Relaxed structures: amorphous Ga92In8 oxide

A learned potential made each cell by melting and quenching, and DFT then relaxed it at 0 K.

A cell of the glass, with its volume free (Ga37In3O60), relaxed in r2SCAN+rVV10:
100
Lattice="10.6434 0 0 0 10.6434 0 0 0 10.6434" pbc="T T T"
O 6.295 8.826 -0.001
O 8.783 8.445 0.071
O 2.789 2.602 0.287
Ga 9.615 4.451 0.31
Ga 7.922 10.069 0.435
Ga 7.333 7.299 0.459
O 9.585 0.38 0.74
Ga 4.162 1.657 1.127
O 8.937 6.129 1.115
O 1.033 7.011 1.092
O 8.598 2.994 1.209
In 6.818 4.184 1.271
Ga 1.381 2.982 1.438
Ga 2.225 8.355 1.386
O 5.784 2.423 1.73
Ga 3.86 5.42 1.688
O 0.068 4.334 1.938
O 6.981 10.416 2.042
Ga 0.058 0.216 2.194
O 7.094 7.526 2.377
O 2.609 4.197 2.487
O 3.201 7.034 2.46
O 1.338 9.484 2.523
O 3.414 0.962 2.632
O 5.4 5.081 2.624
O 0.454 1.956 2.674
Ga 6.903 1.445 2.812
In 1.052 5.912 2.861
Ga 9.443 3.201 3.022
Ga 8.501 6.468 3.043
O 8.081 4.644 3.188
Ga 6.605 9.059 3.254
O 10.178 7.085 3.546
O 9.751 10.043 3.516
O 4.758 9.132 3.702
O 8.43 1.766 3.764
Ga 4.236 0.308 4.086
Ga 3.707 7.672 4.134
Ga 0.254 8.7 4.164
O 5.856 1.21 4.337
Ga 2.635 3.737 4.3
Ga 5.447 4.734 4.454
O 1.75 5.289 4.768
O 1.98 7.963 4.831
O 7.426 9.564 4.815
O 9.838 3.855 4.904
Ga 8.929 0.252 4.961
O 4.259 3.451 5.02
O 7.857 6.597 4.965
O 4.545 6.293 5.095
O 1.914 2.443 5.332
O 6.783 3.856 5.399
Ga 8.333 4.86 5.442
O 9.822 8.801 5.727
O 3.919 0.165 5.907
O 10.509 0.918 5.873
Ga 6.522 2.059 5.866
Ga 0.201 2.734 5.946
Ga 7.862 8.17 5.992
Ga 1.705 6.554 6.105
O 7.958 1.046 6.44
O 5.896 8.132 6.521
In 3.455 2.183 6.768
Ga 5.054 9.744 6.928
O 0.084 6.468 6.968
Ga 4.78 6.719 6.965
O 8.322 5.145 7.341
O 1.316 9.301 7.264
O 5.452 2.223 7.372
O 2.953 6.879 7.446
Ga 0.62 0.333 7.486
Ga 10.32 8.275 7.509
O 0.383 3.487 7.634
O 8.447 8.726 7.758
Ga 10.058 5 8.018
O 5.494 5.381 7.98
Ga 8.105 10.597 8.018
O 2.043 1.284 8.138
O 6.209 10.488 8.137
O 3.063 3.726 8.27
O 4.036 9.076 8.312
O 9.796 0.62 8.6
Ga 2.312 8.41 8.654
Ga 7.139 4.638 8.779
Ga 5.913 1.545 9.108
Ga 1.665 2.827 9.107
O 0.522 8.137 9.242
Ga 4.377 4.515 9.25
O 8.652 3.607 9.393
O 5.862 3.377 9.716
O 10.406 5.593 9.704
O 7.597 0.892 9.838
Ga 4.744 9.482 9.98
Ga 9.286 1.829 10.117
O 4.725 0.683 10.286
O 0.31 2.832 10.407
O 6.788 5.68 10.386
O 3.04 8.843 10.509
O 3.765 5.559 10.58
Ga 10.247 7.259 10.612

A cell of the glass, with its volume free (Ga37In3O60), relaxed in r2SCAN+rVV10:
100
Lattice="10.6377 0 0 0 10.6377 0 0 0 10.6377" pbc="T T T"
O 0.712 1.878 0.033
Ga 7.793 2.727 0.029
Ga 3.31 3.827 0.085
Ga 8.083 5.738 0.076
Ga 7.608 10.086 0.137
O 4.177 0.102 0.212
O 9.789 4.983 0.231
O 0.267 7.891 0.625
O 4.158 7.722 0.682
Ga 4.985 9.378 1.136
In 0.714 5.932 1.204
O 6.518 3.213 1.528
O 8.969 2.26 1.579
O 1.769 0.377 1.733
O 6.713 9.744 1.71
Ga 0.109 1.496 1.827
O 3.781 4.18 1.849
O 7.386 5.681 1.801
Ga 10.389 8.921 2.032
Ga 5.647 4.7 2.365
Ga 3.65 7.339 2.443
O 9.931 10.609 2.595
O 2.157 6.349 2.712
O 3.882 9.185 2.738
O 0.899 3.031 2.771
O 8.817 8.209 2.764
Ga 7.669 2.657 2.878
O 5.18 6.513 2.978
Ga 8.453 6.442 3.081
Ga 2.858 0.037 3.219
O 3.69 1.726 3.183
Ga 2.764 3.347 3.182
O 10.291 5.73 3.278
In 7.791 10.01 3.512
O 0.823 8.521 3.556
O 6.816 1.284 3.766
Ga 10.338 3.865 3.945
O 8.512 3.857 4.006
O 5.5 3.903 4.066
Ga 1.059 6.787 4.171
Ga 5.156 1.895 4.32
O 7.496 6.413 4.637
Ga 5.853 7.236 4.59
O 1.698 0.197 4.678
O 6.403 8.987 4.707
Ga 0.123 9.872 4.699
O 2.795 4.102 4.84
O 9.108 0.05 5.015
O 4.373 0.129 5.122
O 4.336 6.6 5.522
O 0.147 3.319 5.623
Ga 4.534 4.495 5.732
O 1.13 6.292 5.882
In 7.948 4.891 5.959
O 5.102 2.48 6.08
Ga 2.845 0.259 6.212
O 10.313 8.826 6.185
Ga 5.708 10.017 6.171
Ga 1.792 3.722 6.502
O 8.187 2.987 6.753
O 6.061 4.888 6.833
O 2.626 9.112 6.79
Ga 8.916 10.122 6.8
O 7.111 0.331 6.915
O 2.321 1.847 6.923
Ga 10.406 7.098 6.877
Ga 3.922 7.697 6.928
Ga 6.636 2.117 7.082
Ga 9.901 2.614 7.242
O 9.021 6.031 7.24
O 5.587 8.485 7.191
O 3.428 4.217 7.342
O 10.088 0.759 7.586
O 4.449 0.458 7.859
Ga 3.856 2.382 7.89
O 0.566 3.666 8.065
O 8.501 8.894 8.138
Ga 1.883 8.812 8.491
O 5.666 2.687 8.59
O 3.201 7.447 8.63
O 0.428 7.686 8.564
Ga 6.898 8.112 8.582
Ga 5.927 4.628 8.68
O 6.019 6.574 8.992
Ga 5.366 0.519 9.442
Ga 10.333 0.774 9.446
O 9.287 2.449 9.423
O 1.441 10.323 9.426
Ga 9.731 8.275 9.681
O 3.248 2.267 9.778
O 7.408 4.343 9.761
Ga 4.395 6.742 9.823
O 6.142 9.363 9.806
Ga 0.137 3.667 9.874
O 4.524 4.921 9.958
O 6.987 1.104 10.213
O 8.174 7.489 10.225
O 9.431 10.045 10.433
Ga 2.425 0.773 10.633
O 1.655 4.588 10.616

A cell of the glass, with its volume free (Ga36In4O60), relaxed in r2SCAN+rVV10:
100
Lattice="10.4743 0 0 0 10.4743 0 0 0 10.4743" pbc="T T T"
In 2.697 6.12 0.003
O 9.011 0.985 0.111
O 6.857 2.774 0.087
O 7.073 5.815 0.062
O 10.276 7.255 0.143
O 4.226 2.603 0.247
Ga 5.385 1.165 0.398
O 1.606 2.042 0.513
Ga 0.905 3.76 0.526
Ga 9.036 5.839 0.466
In 5.417 4.279 0.578
O 9.559 3.981 0.683
Ga 5.891 7.122 0.81
O 2.437 8.068 0.8
Ga 8.486 2.555 0.919
Ga 8.053 10.036 0.891
O 3.839 0.132 1.174
Ga 0.667 8.61 1.241
O 4.499 5.991 1.315
O 6.408 0.119 1.517
O 1.457 5.179 1.511
Ga 2.096 1.287 2.166
O 9.135 9.284 2.203
O 9.064 6.194 2.295
O 1.27 10.078 2.418
O 6.526 7.776 2.46
O 8.435 1.873 2.61
O 5.97 3.652 2.771
Ga 4.637 0.062 2.859
Ga 0.473 5.733 3.029
O 0.845 7.569 2.953
Ga 8.399 7.731 3.041
O 0.764 2.218 3.081
O 3.522 1.531 3.35
In 9.906 0.583 3.493
Ga 6.953 2.276 3.579
O 3.799 9.029 3.609
Ga 5.173 7.774 3.821
O 5.946 0.797 3.953
Ga 1.821 8.777 3.97
O 9.898 4.518 4.097
O 1.897 4.799 4.145
O 4.312 6.197 4.092
Ga 5.416 4.725 4.18
O 6.911 5.73 4.644
Ga 0.804 3.311 4.662
O 8.846 7.683 4.826
O 0.503 9.816 4.945
O 8.344 0.05 4.965
Ga 8.349 4.591 5.011
Ga 3.8 2.059 5.125
O 7.605 2.897 5.221
Ga 2.843 5.883 5.234
O 6.222 8.486 5.161
O 10.169 1.962 5.511
O 4.687 3.638 5.512
O 2.118 7.57 5.478
Ga 6.344 10.335 5.501
O 2.088 2.276 5.781
Ga 9.334 9.183 5.915
O 4.585 0.67 6.047
Ga 7.361 7.124 6.027
Ga 8.569 1.554 6.346
Ga 0.972 0.783 6.392
O 8.49 5.505 6.626
O 0.811 4.624 6.663
O 3.714 5.732 6.845
O 2.162 9.9 6.908
O 7.041 0.655 7.043
Ga 1.832 8.122 7.236
O 8.177 8.416 7.242
O 9.923 10.446 7.293
Ga 4.601 4.225 7.542
Ga 10.11 5.715 7.513
O 4.908 8.791 7.46
Ga 3.862 10.291 7.454
O 6.311 6.593 7.604
O 0.124 7.528 7.643
Ga 1.668 3.505 7.785
O 3.432 2.874 8.028
O 6.374 3.768 8.026
Ga 4.525 7 8.116
O 8.809 2.208 8.18
O 1.128 1.785 8.359
Ga 7.33 5.332 8.476
In 6.668 9.273 8.465
Ga 7.01 2.09 8.608
O 2.826 7.618 8.713
Ga 10.095 0.834 9.026
O 9.076 5.544 9.039
O 3.365 0.154 9.192
O 5.992 0.668 9.229
O 4.478 5.347 9.235
Ga 9.745 8.33 9.167
O 1.558 4.511 9.412
Ga 2.862 1.897 9.579
O 0.338 9.697 9.858
O 5.199 8.3 10.05
O 8.046 8.805 9.954
Ga 3.532 9.179 10.363

A cell of the glass, with its volume free (Ga37In3O60), relaxed in r2SCAN+rVV10:
100
Lattice="10.6166 0 0 0 10.6166 0 0 0 10.6166" pbc="T T T"
O 0.798 7.516 0.01
O 2.969 9.653 0.128
O 3.957 3.607 0.306
Ga 9.734 3.497 0.381
O 6.277 1.49 0.622
O 9.257 1.745 0.59
O 6.638 4.637 0.662
Ga 4.449 8.717 0.84
O 0.029 10.305 0.814
Ga 1.368 9.1 0.886
O 0.898 2.993 0.95
O 3.532 7.084 1.077
Ga 7.842 0.693 1.181
Ga 2.374 4.155 1.162
O 6.453 7.488 1.448
Ga 0.369 1.341 1.7
In 5.479 3.226 1.656
O 9.132 4.54 1.744
Ga 7.689 5.868 1.659
O 1.473 5.618 2.06
O 2.075 0.897 2.421
O 1.916 8.787 2.638
O 4.78 9.14 2.581
O 3.514 3.841 2.692
O 9.202 6.87 2.686
Ga 10.379 5.432 2.756
Ga 2.478 6.97 2.854
O 7.661 0.292 2.968
Ga 5.737 7.432 3.135
Ga 3.338 10.168 3.164
O 4.457 1.101 3.325
O 10.114 1.836 3.292
Ga 3 2.24 3.343
O 6.632 5.661 3.311
O 6.418 2.781 3.487
O 4.046 6.936 3.846
Ga 6.207 0.962 4.125
Ga 8.889 7.868 4.157
O 9.928 9.433 4.154
Ga 9.134 0.539 4.251
O 7.048 8.129 4.334
O 10.597 4.568 4.362
O 1.252 7.097 4.432
Ga 6.405 4.297 4.535
Ga 1.088 8.944 4.7
Ga 0.242 2.768 4.806
O 2.082 2.599 4.888
O 2.659 9.981 4.893
O 5.321 10.23 5.247
O 4.825 4.667 5.421
O 7.702 0.799 5.461
Ga 3.918 6.251 5.544
O 10.315 1.256 5.74
Ga 0.527 5.815 5.729
O 9.494 6.965 5.702
Ga 6.16 8.749 5.806
O 7.367 3.676 6.004
O 2.376 5.481 6.229
Ga 3.818 0.224 6.262
O 4.729 1.957 6.313
In 3.299 3.491 6.311
O 4.986 7.463 6.49
O 0.667 9.075 6.544
O 10.471 4.205 6.837
Ga 0.533 0.297 7.089
O 7.523 8.993 7.055
Ga 7.941 0.243 7.204
Ga 8.661 4.304 7.243
O 2.298 0.777 7.307
Ga 6.232 2.74 7.34
Ga 8.733 7.579 7.278
O 8.067 5.978 7.841
O 4.195 9.764 7.841
O 0.492 6.421 8.03
O 9.522 0.42 8.14
O 6.559 0.995 8.142
O 2.214 3.282 8.1
Ga 1.114 8.185 8.116
O 5.044 3.951 8.244
Ga 4.647 8.025 8.26
O 7.672 3.414 8.534
Ga 0.956 4.589 8.45
O 2.883 7.551 8.663
O 9.631 8.292 8.771
O 1.062 9.879 9.004
Ga 2.856 10.549 8.992
Ga 3.669 3.15 9.228
In 6.618 5.144 9.281
O 5.894 7.137 9.265
O 3.981 1.325 9.48
O 10.035 4.662 9.603
Ga 5.676 0.625 9.726
Ga 9.934 6.6 9.74
Ga 9.783 10.033 9.716
O 2.072 4.986 10.006
O 5.58 9.431 10.176
Ga 2.471 6.702 10.257
Ga 7.093 8.203 10.455
O 8.308 6.725 10.574
O 8.111 9.835 10.581

A cell of the glass, with its volume free (Ga37In3O60), relaxed in r2SCAN+rVV10:
100
Lattice="10.5001 0 0 0 10.5001 0 0 0 10.5001" pbc="T T T"
O 8.386 0.763 0.023
Ga 2.39 8.314 0.105
O 0.54 1.001 0.217
Ga 2.33 0.74 0.693
O 5.696 1.242 0.718
Ga 10.089 6.776 0.716
O 7.144 3.729 0.813
Ga 3.22 3.765 0.849
O 1.206 7.414 1.299
Ga 6.432 10.15 1.253
Ga 7.053 7.294 1.387
O 2.842 9.578 1.428
Ga 9.665 0.598 1.502
Ga 8.932 3.863 1.506
O 8.798 7.8 1.625
O 10.006 5.298 1.831
Ga 6.064 2.643 1.948
O 5.712 8.535 1.928
O 1.932 4.018 2.198
O 9.743 2.327 2.286
O 4.483 3.485 2.312
O 7.962 10.251 2.364
O 3.554 6.035 2.533
O 1.993 1.331 2.565
O 6.42 6.217 2.749
O 0.118 9.917 2.658
In 1.419 6.02 2.868
Ga 4.82 7.242 2.98
Ga 0.936 2.736 3.062
Ga 2.111 10.035 3.084
Ga 9.521 8.539 3.224
O 7.937 3.88 3.298
O 6.234 1.484 3.398
O 3.993 10.333 3.714
Ga 3.696 4.364 3.843
Ga 7.432 0.13 4.139
O 10.477 7.148 4.057
Ga 6.923 5.147 4.169
Ga 4.714 1.366 4.503
O 2.058 8.903 4.535
Ga 8.881 3.041 4.676
O 0.209 3.423 4.696
O 2.217 5.229 4.672
O 3.387 2.635 4.815
O 4.596 7.581 4.759
O 8.67 9.104 4.819
O 8.79 1.232 4.87
O 5.259 4.68 4.922
Ga 3.83 9.202 5.216
O 6.294 9.651 5.362
O 7.288 6.43 5.511
Ga 0.872 7.903 5.505
O 6.153 1.768 5.974
O 7.849 3.919 5.962
Ga 1.044 4.72 6.061
O 4.028 0.406 6.215
Ga 7.518 8.271 6.207
In 5.226 6.319 6.29
In 9.546 0.123 6.388
Ga 2.952 2.155 6.596
O 1.212 6.577 6.749
O 0.289 9.076 6.825
Ga 5.959 0.19 6.945
Ga 8.349 5.473 7.028
O 3.3 8.591 6.986
Ga 6.357 3.219 7.072
O 2.031 3.658 7.196
O 8.782 7.286 7.287
O 10.035 4.616 7.367
O 1.86 0.905 7.507
O 6.037 7.879 7.479
O 7.732 10.026 7.49
O 3.854 5.732 7.664
O 4.42 2.794 7.809
Ga 3.24 10.171 7.949
O 6.719 4.911 8.001
Ga 2.761 7.147 7.985
O 9.735 1.343 8.096
Ga 10.328 7.706 8.253
Ga 3.306 4.201 8.534
O 4.995 0.117 8.595
O 6.823 2.364 8.748
Ga 0.623 0.338 8.961
Ga 0.188 4.632 9.161
O 1.448 7.479 9.163
Ga 8.591 2.179 9.318
Ga 5.69 7.87 9.285
O 9.944 9.249 9.331
Ga 8.23 9.84 9.289
Ga 5.019 1.799 9.501
O 9.741 6.25 9.521
O 2.262 9.983 9.536
O 3.923 7.722 9.649
O 1.951 4.501 9.814
Ga 6.369 4.717 9.881
O 4.605 4.194 10.042
O 9.478 3.56 10.105
O 6.831 9.079 10.198
O 6.596 6.5 10.284
O 3.306 2.073 10.403
